Relaxed crystal structures

YbMnGe (Pnma), relaxed in r2SCAN:
{"group": "Pnma", "cell": {"a": 7.137, "b": 4.249, "c": 7.927}, "sites": [["Yb", "4c", 0.0167, 0.25, 0.1854], ["Mn", "4c", 0.14, 0.25, 0.5632], ["Ge", "4c", 0.2754, 0.25, 0.8871]]}

LaMnC (P42/nnm), relaxed in r2SCAN:
{"group": "P4_2/nnm", "origin": 2, "cell": {"a": 5.548, "c": 7.493}, "sites": [["La", "4c", 0.25, 0.25, 0.25], ["Mn", "4g", 0.75, 0.25, 0.0175], ["C", "4e", 0, 0, 0.5]]}

LaMnC (P4/nmm), relaxed in r2SCAN:
{"group": "P4/nmm", "origin": 2, "cell": {"a": 3.427, "c": 9.011}, "sites": [["La", "2c", 0.25, 0.25, 0.7119], ["Mn", "2a", 0.75, 0.25, 0], ["C", "2c", 0.25, 0.25, 0.1233]]}

AcMnC (P4/nmm), relaxed in r2SCAN:
{"group": "P4/nmm", "origin": 2, "cell": {"a": 3.629, "c": 9.065}, "sites": [["Ac", "2c", 0.25, 0.25, 0.7116], ["Mn", "2a", 0.75, 0.25, 0], ["C", "2c", 0.25, 0.25, 0.1286]]}

LuMnSn (P4/nmm), relaxed in r2SCAN:
{"group": "P4/nmm", "origin": 2, "cell": {"a": 4.251, "c": 7.447}, "sites": [["Lu", "2c", 0.25, 0.25, 0.6686], ["Mn", "2a", 0.75, 0.25, 0], ["Sn", "2c", 0.25, 0.25, 0.2521]]}

AcTcGe (P4/nmm), relaxed in r2SCAN:
{"group": "P4/nmm", "origin": 2, "cell": {"a": 4.528, "c": 7.097}, "sites": [["Ac", "2c", 0.25, 0.25, 0.6964], ["Tc", "2a", 0.75, 0.25, 0], ["Ge", "2c", 0.25, 0.25, 0.1679]]}
